Relaxed structures from a DFT study of Si substituting for Al at the Σ3 (112)[1-10] symmetric tilt grain boundary in L12 Al3Sc

They can include metastable forms and reference structures, such as a clean host or a free molecule. Learned potentials proposed many of the starting structures, and made any amorphous part.

A slab (Al179Sc60Si, net moment 0.8 μB), relaxed in r2SCAN with the first 40 atoms held:
240
Lattice="11.5587 7.0782 0 -11.5587 7.0782 0 0 0 37.88" pbc="T T F"
Sc -2.837 4.815 17.928
Sc 2.929 4.818 17.918
Sc -2.837 11.892 17.928
Sc 2.929 11.896 17.918
Al -5.735 4.847 17.97
Al 0.047 4.75 18.023
Al 5.824 4.847 17.97
Al 0.047 11.828 18.023
Al -9.948 7.14 18.99
Al -1.516 7.138 18.99
Al 1.611 7.14 18.99
Al 10.043 7.139 18.99
Al -7.164 7.185 18.992
Al -4.304 7.18 18.992
Al 4.395 7.185 18.992
Al 7.255 7.18 18.992
Sc 0.047 2.251 20.009
Sc 0.047 9.329 20.009
Al -7.126 4.617 20.231
Al -4.346 4.615 20.234
Al 4.433 4.617 20.231
Al 7.213 4.615 20.234
Al -1.445 4.704 20.295
Al 1.534 4.707 20.292
Al -1.445 11.782 20.295
Al 1.534 11.785 20.292
Sc -2.911 2.212 20.728
Sc 2.998 2.212 20.741
Al -5.736 9.197 20.747
Al 5.823 9.198 20.747
Sc -2.911 9.29 20.728
Sc 2.998 9.29 20.741
Al -7.139 6.947 21.748
Al 4.42 6.946 21.748
Al -10.132 7.026 21.709
Al -1.352 7.026 21.714
Al 1.427 7.026 21.709
Al 10.207 7.026 21.714
Al -4.331 6.947 21.751
Al 7.228 6.947 21.751
Al -2.56 7.115 6.483
Al 9 7.114 6.483
Al 0.109 0.628 6.584
Al 0.108 7.708 6.585
Al -5.494 7.108 6.7
Al 6.067 7.107 6.699
Al 1.716 2.564 7.124
Al 1.718 9.643 7.123
Al -1.657 2.514 7.182
Al -7.132 9.399 7.236
Al 4.428 9.399 7.236
Al -1.658 9.592 7.182
Al -4.278 9.435 7.282
Al 7.282 9.436 7.282
Sc -0.051 4.977 7.475
Sc -0.05 12.054 7.476
Al -5.76 4.738 7.983
Al 5.798 4.739 7.983
Sc 3.021 4.819 8.02
Sc 3.022 11.898 8.02
Sc -2.983 4.817 8.106
Sc -2.984 11.896 8.106
Al -10.012 7.202 8.794
Al 1.547 7.202 8.794
Al -7.165 7.205 8.937
Al -1.416 7.204 8.918
Al 4.394 7.205 8.935
Al 10.142 7.204 8.918
Al -4.237 7.225 9.044
Al 7.322 7.225 9.044
Sc 0.057 2.498 9.683
Al 2.95 2.455 9.707
Al 2.95 9.534 9.706
Sc 0.057 9.576 9.683
Al -2.844 2.46 9.78
Sc -5.725 9.546 9.846
Al -2.844 9.538 9.78
Sc 5.834 9.546 9.846
Al -1.358 4.87 10.491
Al 1.458 4.877 10.461
Al -1.358 11.948 10.49
Al 1.458 11.955 10.46
Al -7.194 4.842 10.571
Al -4.292 4.839 10.614
Al 4.365 4.842 10.571
Al 7.267 4.839 10.614
Al 0.062 0.139 11.38
Sc -8.629 7.207 11.43
Al 0.062 7.217 11.38
Sc 2.93 7.207 11.429
Al -5.74 7.195 11.454
Sc -2.832 7.193 11.477
Al 5.819 7.195 11.454
Sc 8.727 7.193 11.477
Al 1.485 2.496 12.232
Al 1.485 9.574 12.232
Al -1.378 2.487 12.254
Al -7.184 9.548 12.298
Al -4.282 9.548 12.313
Al 4.374 9.548 12.297
Al 7.276 9.548 12.312
Al -1.378 9.566 12.254
Sc -5.737 4.84 13.09
Al -2.827 4.826 13.089
Al 2.92 4.835 13.066
Sc 5.822 4.84 13.09
Sc 0.05 4.855 13.053
Al -2.827 11.904 13.089
Sc 0.05 11.933 13.053
Al 2.92 11.913 13.066
Al -10.071 7.218 13.93
Al -7.194 7.213 13.938
Al -1.385 7.216 13.943
Al 1.488 7.218 13.93
Al 4.364 7.213 13.937
Al 10.174 7.216 13.944
Al -4.278 7.213 13.951
Al 7.28 7.213 13.951
Sc -2.842 2.479 14.848
Al 0.047 2.481 14.799
Sc 2.936 2.484 14.835
Al -5.735 9.572 14.82
Sc -2.842 9.557 14.848
Al 0.047 9.559 14.799
Sc 2.936 9.562 14.835
Al 5.824 9.572 14.82
Al -7.186 4.87 15.548
Al 1.477 4.853 15.547
Al 4.373 4.87 15.548
Al 1.477 11.931 15.548
Al -1.383 4.85 15.555
Al -4.282 4.867 15.556
Al 7.277 4.867 15.556
Al -1.383 11.928 15.555
Sc -5.735 7.219 16.416
Sc 5.824 7.219 16.416
Sc 0.046 0.118 16.476
Al -8.611 7.219 16.455
Al -2.857 7.215 16.465
Sc 0.047 7.196 16.476
Al 2.948 7.219 16.455
Al 8.702 7.215 16.465
Al -1.449 2.395 17.456
Al 1.544 2.396 17.452
Al -1.449 9.473 17.456
Al 1.544 9.474 17.451
Al -7.156 9.506 17.561
Al -4.309 9.503 17.575
Al 4.402 9.506 17.561
Al 7.25 9.504 17.576
Al -2.854 4.575 22.625
Al 2.943 4.571 22.628
Al -2.86 11.653 22.624
Al 2.944 11.655 22.62
Sc -5.737 4.565 22.655
Sc 0.049 4.615 22.655
Sc 5.816 4.562 22.66
Sc 0.044 11.695 22.651
Al -1.382 2.221 23.29
Al 1.467 2.221 23.297
Al -1.384 9.299 23.284
Al 1.464 9.299 23.286
Al 4.383 9.281 23.349
Al 7.27 9.279 23.347
Al -7.177 9.283 23.361
Al -4.291 9.28 23.352
Sc -8.63 6.977 24.238
Al -5.729 6.966 24.236
Al 0.035 6.985 24.214
Sc 2.928 6.973 24.232
Al 5.829 6.966 24.225
Al 0.034 14.063 24.224
Sc -2.841 6.968 24.262
Sc 8.712 6.968 24.261
Al -7.176 4.613 25.102
Al -4.289 4.608 25.098
Al -1.396 4.609 25.093
Al 1.496 4.61 25.118
Al 4.372 4.608 25.129
Al 7.261 4.607 25.105
Al -1.406 11.687 25.087
Al 1.485 11.694 25.092
Al -2.843 2.228 25.897
Sc 0.032 2.246 25.866
Al 2.932 2.256 25.933
Sc -5.721 9.316 25.885
Al -2.841 9.305 25.898
Sc 0.033 9.327 25.85
Al 2.932 9.327 25.894
Sc 5.836 9.318 25.869
Al -10.111 6.971 26.727
Al -7.142 6.967 26.73
Al 1.452 6.982 26.705
Al 4.412 6.979 26.708
Al 7.257 6.949 26.802
Al -4.283 6.952 26.798
Al -1.388 6.953 26.797
Al 10.151 6.956 26.791
Sc -2.844 4.552 27.542
Sc -2.846 11.629 27.542
Al -5.712 4.586 27.634
Al 0.028 4.576 27.649
Al 0.021 11.668 27.623
Sc 2.931 11.706 27.59
Al 5.84 4.574 27.658
Sc 2.932 4.688 27.691
Al 1.45 2.259 28.443
Al -7.143 9.336 28.446
Al -1.369 9.282 28.45
Al 1.446 9.365 28.386
Al 4.418 9.365 28.389
Al -1.385 2.214 28.457
Al -4.304 9.29 28.463
Al 7.24 9.28 28.455
Si 2.929 7.231 28.86
Al -8.627 7.09 28.99
Al -2.814 6.835 29.325
Al 8.682 6.834 29.327
Sc -5.767 6.933 29.361
Sc 0.176 6.926 29.368
Sc 5.693 6.928 29.369
Sc 0.078 14.01 29.358
Al 1.312 4.415 30.217
Al 4.551 4.413 30.222
Al -7.061 4.47 30.164
Al -4.266 4.518 30.179
Al -1.44 4.519 30.191
Al 7.308 4.518 30.189
Al -1.424 11.597 30.183
Al 1.367 11.551 30.157
Sc 2.934 9.152 30.833
Sc -2.862 2.081 30.914
Sc 2.935 2.057 30.929
Al -0.009 2.291 30.95
Sc -2.824 9.161 30.914
Al 0.022 9.393 30.914
Al 5.843 9.392 30.917
Al -5.683 9.369 30.955
Al 2.928 6.241 31.134
Al -8.631 6.183 31.403

A slab (Al179Sc60Si, net moment 0.8 μB), relaxed in r2SCAN with the first 40 atoms held:
240
Lattice="11.5587 7.0782 0 -11.5587 7.0782 0 0 0 37.88" pbc="T T F"
Sc -2.837 4.815 17.928
Sc 2.929 4.818 17.918
Sc -2.837 11.892 17.928
Sc 2.929 11.896 17.918
Al -5.735 4.847 17.97
Al 0.047 4.75 18.023
Al 5.824 4.847 17.97
Al 0.047 11.828 18.023
Al -9.948 7.14 18.99
Al -1.516 7.138 18.99
Al 1.611 7.14 18.99
Al 10.043 7.139 18.99
Al -7.164 7.185 18.992
Al -4.304 7.18 18.992
Al 4.395 7.185 18.992
Al 7.255 7.18 18.992
Sc 0.047 2.251 20.009
Sc 0.047 9.329 20.009
Al -7.126 4.617 20.231
Al -4.346 4.615 20.234
Al 4.433 4.617 20.231
Al 7.213 4.615 20.234
Al -1.445 4.704 20.295
Al 1.534 4.707 20.292
Al -1.445 11.782 20.295
Al 1.534 11.785 20.292
Sc -2.911 2.212 20.728
Sc 2.998 2.212 20.741
Al -5.736 9.197 20.747
Al 5.823 9.198 20.747
Sc -2.911 9.29 20.728
Sc 2.998 9.29 20.741
Al -7.139 6.947 21.748
Al 4.42 6.946 21.748
Al -10.132 7.026 21.709
Al -1.352 7.026 21.714
Al 1.427 7.026 21.709
Al 10.207 7.026 21.714
Al -4.331 6.947 21.751
Al 7.228 6.947 21.751
Al -2.559 7.111 6.482
Al 9 7.111 6.482
Al 0.109 0.627 6.585
Al 0.109 7.705 6.585
Al -5.494 7.106 6.699
Al 6.064 7.106 6.699
Al 1.717 2.563 7.126
Al 1.717 9.641 7.126
Al -1.657 2.511 7.183
Al -7.132 9.398 7.235
Al 4.427 9.398 7.235
Al -1.657 9.589 7.183
Al -4.277 9.433 7.281
Al 7.282 9.433 7.281
Sc -0.049 4.974 7.475
Sc -0.049 12.053 7.474
Al -5.761 4.737 7.982
Al 5.798 4.737 7.982
Sc 3.021 4.818 8.02
Sc 3.021 11.896 8.02
Sc -2.984 4.814 8.106
Sc -2.984 11.892 8.106
Al -10.013 7.201 8.795
Al 1.546 7.201 8.795
Al -7.166 7.204 8.935
Al -1.416 7.202 8.917
Al 4.393 7.204 8.935
Al 10.142 7.202 8.917
Al -4.237 7.223 9.043
Al 7.322 7.223 9.043
Sc 0.057 2.497 9.684
Al 2.95 2.455 9.707
Al 2.95 9.533 9.707
Sc 0.057 9.575 9.684
Al -2.845 2.458 9.78
Sc -5.725 9.544 9.845
Al -2.845 9.536 9.78
Sc 5.834 9.544 9.845
Al -1.358 4.868 10.49
Al 1.458 4.876 10.461
Al -1.358 11.947 10.49
Al 1.458 11.954 10.461
Al -7.194 4.841 10.57
Al -4.292 4.838 10.613
Al 4.365 4.841 10.57
Al 7.266 4.838 10.613
Al 0.062 0.139 11.38
Sc -8.629 7.206 11.429
Al 0.062 7.217 11.38
Sc 2.93 7.206 11.429
Al -5.74 7.194 11.454
Sc -2.832 7.192 11.476
Al 5.819 7.194 11.453
Sc 8.727 7.192 11.476
Al 1.485 2.495 12.232
Al 1.485 9.574 12.232
Al -1.378 2.486 12.254
Al -7.184 9.547 12.297
Al -4.283 9.547 12.312
Al 4.375 9.547 12.297
Al 7.276 9.547 12.312
Al -1.378 9.565 12.254
Sc -5.737 4.839 13.09
Al -2.827 4.825 13.088
Al 2.92 4.834 13.066
Sc 5.822 4.84 13.09
Sc 0.05 4.854 13.052
Al -2.827 11.903 13.088
Sc 0.05 11.932 13.052
Al 2.92 11.912 13.066
Al -10.071 7.217 13.93
Al -7.194 7.212 13.937
Al -1.385 7.215 13.943
Al 1.487 7.217 13.93
Al 4.364 7.213 13.937
Al 10.174 7.215 13.943
Al -4.278 7.213 13.951
Al 7.28 7.213 13.951
Sc -2.842 2.479 14.848
Al 0.047 2.48 14.798
Sc 2.936 2.483 14.834
Al -5.735 9.572 14.82
Sc -2.842 9.557 14.848
Al 0.047 9.558 14.798
Sc 2.936 9.562 14.834
Al 5.824 9.572 14.82
Al -7.185 4.869 15.548
Al 1.477 4.853 15.547
Al 4.373 4.869 15.548
Al 1.477 11.931 15.547
Al -1.383 4.849 15.555
Al -4.282 4.866 15.556
Al 7.277 4.866 15.556
Al -1.383 11.927 15.555
Sc -5.735 7.219 16.416
Sc 5.824 7.219 16.416
Sc 0.046 0.117 16.476
Al -8.611 7.218 16.455
Al -2.857 7.215 16.465
Sc 0.047 7.196 16.476
Al 2.948 7.218 16.455
Al 8.702 7.215 16.465
Al -1.449 2.395 17.455
Al 1.544 2.396 17.451
Al -1.448 9.473 17.455
Al 1.544 9.474 17.451
Al -7.156 9.506 17.56
Al -4.309 9.503 17.574
Al 4.402 9.506 17.56
Al 7.25 9.503 17.575
Al -2.855 4.577 22.626
Al 2.943 4.571 22.623
Al -2.858 11.655 22.626
Al 2.944 11.655 22.622
Sc -5.738 4.564 22.657
Sc 0.046 4.614 22.652
Sc 5.819 4.562 22.657
Sc 0.044 11.695 22.652
Al -1.382 2.222 23.291
Al 1.464 2.218 23.293
Al -1.386 9.302 23.288
Al 1.465 9.3 23.29
Al 7.272 9.282 23.35
Al -7.174 9.279 23.358
Al -4.291 9.281 23.353
Al 4.383 9.282 23.355
Sc -8.63 6.975 24.239
Al -5.73 6.966 24.236
Al 0.031 6.987 24.211
Sc 2.928 6.973 24.228
Al 5.833 6.968 24.221
Al 0.035 14.063 24.225
Sc -2.844 6.973 24.265
Sc 8.715 6.972 24.265
Al -7.177 4.61 25.106
Al -4.29 4.612 25.103
Al -1.398 4.612 25.094
Al 1.49 4.607 25.102
Al 4.378 4.604 25.111
Al 7.263 4.612 25.105
Al -1.404 11.692 25.091
Al 1.488 11.691 25.097
Al -2.839 2.236 25.9
Sc 0.034 2.248 25.868
Al 2.932 2.245 25.922
Sc -5.723 9.319 25.887
Al -2.844 9.314 25.901
Sc 0.028 9.331 25.856
Al 2.932 9.314 25.918
Sc 5.841 9.323 25.875
Al 4.454 6.946 26.691
Al -10.112 6.968 26.73
Al -7.14 6.964 26.733
Al 1.412 6.951 26.688
Al -4.29 6.96 26.804
Al -1.403 6.963 26.797
Al 7.272 6.959 26.803
Al 10.159 6.963 26.798
Al -5.715 4.593 27.648
Sc -2.844 4.562 27.551
Sc 2.932 4.64 27.627
Sc -2.845 11.64 27.551
Al 0.025 11.673 27.637
Sc 2.932 11.709 27.591
Al 0.03 4.582 27.65
Al 5.839 4.58 27.661
Al 1.455 2.262 28.443
Al -7.147 9.341 28.445
Al 1.421 9.385 28.434
Al 4.444 9.386 28.437
Al -1.375 2.229 28.465
Al -4.312 9.304 28.471
Al -1.38 9.3 28.455
Al 7.251 9.298 28.461
Al 2.932 7.231 28.812
Al -8.626 7.092 28.99
Al -2.838 6.847 29.338
Al 8.707 6.847 29.339
Sc -5.779 6.949 29.378
Sc 0.121 6.944 29.366
Sc 5.75 6.946 29.37
Sc 0.092 14.026 29.374
Al 1.342 4.448 30.21
Al 4.524 4.446 30.216
Al -7.082 4.473 30.189
Al -4.272 4.53 30.183
Al -1.429 4.539 30.2
Al 7.298 4.538 30.197
Al -1.416 11.61 30.185
Al 1.389 11.555 30.183
Sc 2.936 2.049 30.938
Sc -2.851 2.101 30.918
Sc 2.936 9.093 30.902
Sc -2.833 9.18 30.919
Al 0.018 9.41 30.93
Al 5.85 9.41 30.938
Al 0.009 2.323 30.968
Si 2.931 6.211 31.015
Al -5.699 9.4 30.974
Al -8.629 6.217 31.413

A slab (Al179Sc60Si, net moment 0.7 μB), relaxed in r2SCAN with the first 40 atoms held:
240
Lattice="11.5587 7.0782 0 -11.5587 7.0782 0 0 0 37.88" pbc="T T F"
Sc -2.837 4.815 17.928
Sc 2.929 4.818 17.918
Sc -2.837 11.892 17.928
Sc 2.929 11.896 17.918
Al -5.735 4.847 17.97
Al 0.047 4.75 18.023
Al 5.824 4.847 17.97
Al 0.047 11.828 18.023
Al -9.948 7.14 18.99
Al -1.516 7.138 18.99
Al 1.611 7.14 18.99
Al 10.043 7.139 18.99
Al -7.164 7.185 18.992
Al -4.304 7.18 18.992
Al 4.395 7.185 18.992
Al 7.255 7.18 18.992
Sc 0.047 2.251 20.009
Sc 0.047 9.329 20.009
Al -7.126 4.617 20.231
Al -4.346 4.615 20.234
Al 4.433 4.617 20.231
Al 7.213 4.615 20.234
Al -1.445 4.704 20.295
Al 1.534 4.707 20.292
Al -1.445 11.782 20.295
Al 1.534 11.785 20.292
Sc -2.911 2.212 20.728
Sc 2.998 2.212 20.741
Al -5.736 9.197 20.747
Al 5.823 9.198 20.747
Sc -2.911 9.29 20.728
Sc 2.998 9.29 20.741
Al -7.139 6.947 21.748
Al 4.42 6.946 21.748
Al -10.132 7.026 21.709
Al -1.352 7.026 21.714
Al 1.427 7.026 21.709
Al 10.207 7.026 21.714
Al -4.331 6.947 21.751
Al 7.228 6.947 21.751
Al 8.989 7.112 6.496
Al -2.593 7.188 6.52
Al 0.124 0.533 6.572
Al 6.086 7.122 6.695
Al -5.536 7.163 6.689
Al 0.011 7.942 6.655
Al 1.62 2.583 7.126
Al 1.849 9.642 7.095
Al -1.579 2.516 7.18
Al -7.195 9.405 7.222
Al 4.495 9.428 7.237
Al -4.299 9.445 7.317
Al 7.335 9.439 7.274
Sc -0.061 5.097 7.417
Si -1.777 9.587 7.371
Sc -0.073 11.913 7.438
Al 5.793 4.73 7.95
Al -5.737 4.774 7.979
Sc 3.01 4.802 8.024
Sc 3.034 11.925 8.013
Sc -2.957 4.822 8.107
Sc -2.985 11.873 8.126
Al -10.038 7.193 8.807
Al 1.561 7.206 8.76
Al -7.175 7.213 8.941
Al 4.402 7.212 8.919
Al 10.165 7.18 8.914
Al -4.261 7.218 9.047
Al -1.44 7.202 8.956
Al 7.338 7.22 9.039
Sc 0.056 2.503 9.7
Al 2.932 2.453 9.708
Al 2.964 9.539 9.689
Sc 0.046 9.563 9.674
Al -2.828 2.457 9.774
Al -2.87 9.536 9.818
Sc 5.853 9.548 9.836
Sc -5.741 9.552 9.844
Al -1.358 4.87 10.498
Al 1.456 4.887 10.462
Al -1.359 11.939 10.504
Al 1.457 11.944 10.45
Al -7.187 4.844 10.567
Al -4.286 4.843 10.61
Al 4.361 4.846 10.566
Al 7.261 4.841 10.618
Al 0.059 0.135 11.384
Sc -8.636 7.203 11.429
Al 0.064 7.224 11.389
Sc 2.935 7.213 11.422
Al 5.823 7.197 11.447
Al -5.746 7.198 11.454
Sc -2.836 7.197 11.484
Sc 8.732 7.191 11.475
Al 1.484 2.495 12.237
Al 1.488 9.573 12.225
Al -1.378 2.485 12.257
Al -7.19 9.549 12.299
Al -4.297 9.546 12.324
Al 4.38 9.55 12.29
Al 7.28 9.547 12.309
Al -1.375 9.564 12.261
Sc -5.735 4.841 13.087
Al -2.826 4.826 13.09
Al 2.919 4.838 13.063
Sc 5.819 4.841 13.089
Sc 0.05 4.855 13.052
Al -2.827 11.902 13.089
Sc 0.055 11.929 13.053
Al 2.923 11.912 13.063
Al -10.071 7.216 13.932
Al -7.197 7.213 13.939
Al -1.384 7.215 13.948
Al 1.489 7.219 13.929
Al 4.365 7.215 13.933
Al 10.174 7.213 13.944
Al -4.281 7.213 13.955
Al 7.282 7.212 13.95
Sc -2.841 2.478 14.847
Al 0.047 2.48 14.8
Sc 2.935 2.484 14.835
Al -5.737 9.572 14.823
Sc -2.843 9.556 14.849
Al 0.049 9.557 14.799
Sc 2.938 9.563 14.831
Al 5.825 9.571 14.817
Al -7.185 4.869 15.547
Al 1.477 4.854 15.547
Al 4.372 4.871 15.547
Al 1.478 11.93 15.547
Al -1.382 4.849 15.556
Al -4.282 4.866 15.556
Al 7.277 4.866 15.556
Al -1.383 11.927 15.555
Sc -5.735 7.218 16.417
Sc 5.824 7.219 16.414
Sc 0.046 0.116 16.476
Al -8.611 7.218 16.454
Al -2.857 7.215 16.466
Sc 0.047 7.196 16.478
Al 2.948 7.219 16.454
Al 8.702 7.215 16.465
Al -1.449 2.395 17.455
Al 1.544 2.396 17.451
Al -1.448 9.473 17.455
Al 1.544 9.475 17.45
Al -7.156 9.506 17.562
Al -4.309 9.503 17.575
Al 4.403 9.506 17.559
Al 7.25 9.504 17.574
Al -2.857 4.576 22.625
Al 2.944 4.574 22.623
Al -2.857 11.655 22.625
Al 2.944 11.652 22.623
Sc -5.739 4.563 22.656
Sc 0.046 4.615 22.651
Sc 5.819 4.563 22.656
Sc 0.046 11.694 22.651
Al -1.382 2.222 23.289
Al 1.465 2.22 23.291
Al -1.382 9.3 23.288
Al 1.465 9.298 23.291
Al 7.268 9.28 23.35
Al -7.175 9.281 23.356
Al -4.29 9.28 23.35
Al 4.383 9.28 23.356
Sc -8.63 6.974 24.237
Al -5.73 6.965 24.233
Al 0.036 6.984 24.223
Sc 2.929 6.974 24.236
Al 5.828 6.965 24.233
Al 0.036 14.062 24.223
Sc -2.843 6.971 24.262
Sc 8.715 6.971 24.262
Al -7.177 4.61 25.11
Al -4.293 4.61 25.101
Al -1.399 4.611 25.089
Al 1.488 4.612 25.101
Al 4.381 4.609 25.111
Al 7.265 4.61 25.101
Al -1.399 11.689 25.089
Al 1.488 11.691 25.1
Al -2.841 2.234 25.895
Sc 0.035 2.249 25.861
Al 2.933 2.244 25.914
Sc -5.723 9.319 25.879
Al -2.841 9.313 25.895
Sc 0.035 9.328 25.86
Al 2.933 9.321 25.914
Sc 5.836 9.32 25.879
Al -10.11 6.968 26.729
Al -7.14 6.963 26.732
Al 1.447 6.967 26.727
Al 4.42 6.962 26.73
Al -4.29 6.959 26.797
Al -1.398 6.962 26.791
Al 7.269 6.959 26.797
Al 10.16 6.962 26.791
Sc -2.844 4.563 27.541
Sc -2.843 11.641 27.541
Al -5.717 4.586 27.649
Al 0.028 4.587 27.639
Sc 2.933 4.628 27.611
Al 5.842 4.585 27.649
Al 0.029 11.665 27.639
Sc 2.933 11.705 27.606
Al 1.449 2.272 28.44
Al -1.379 9.304 28.45
Al -7.139 9.351 28.442
Al 1.448 9.353 28.439
Al 4.421 9.354 28.442
Al -1.379 2.227 28.451
Al -4.305 9.302 28.456
Al 7.253 9.302 28.455
Al -8.625 7.11 28.995
Al 2.934 7.118 28.986
Al -2.843 6.847 29.329
Al 8.714 6.848 29.329
Sc -5.773 6.953 29.366
Sc 0.09 6.952 29.363
Sc 5.784 6.953 29.366
Sc 0.088 14.03 29.363
Al -7.06 4.492 30.185
Al -4.262 4.541 30.177
Al -1.427 4.542 30.18
Al 1.361 4.489 30.178
Al 4.506 4.487 30.185
Al 7.299 4.541 30.177
Al -1.425 11.62 30.179
Al 1.368 11.572 30.178
Sc -2.842 2.107 30.911
Sc 2.938 2.117 30.923
Al 0.012 2.337 30.924
Sc -2.839 9.185 30.911
Sc 2.938 9.192 30.922
Al -5.699 9.415 30.93
Al 0.014 9.418 30.922
Al 5.857 9.418 30.927
Al -8.632 6.221 31.41
Al 2.928 6.215 31.394
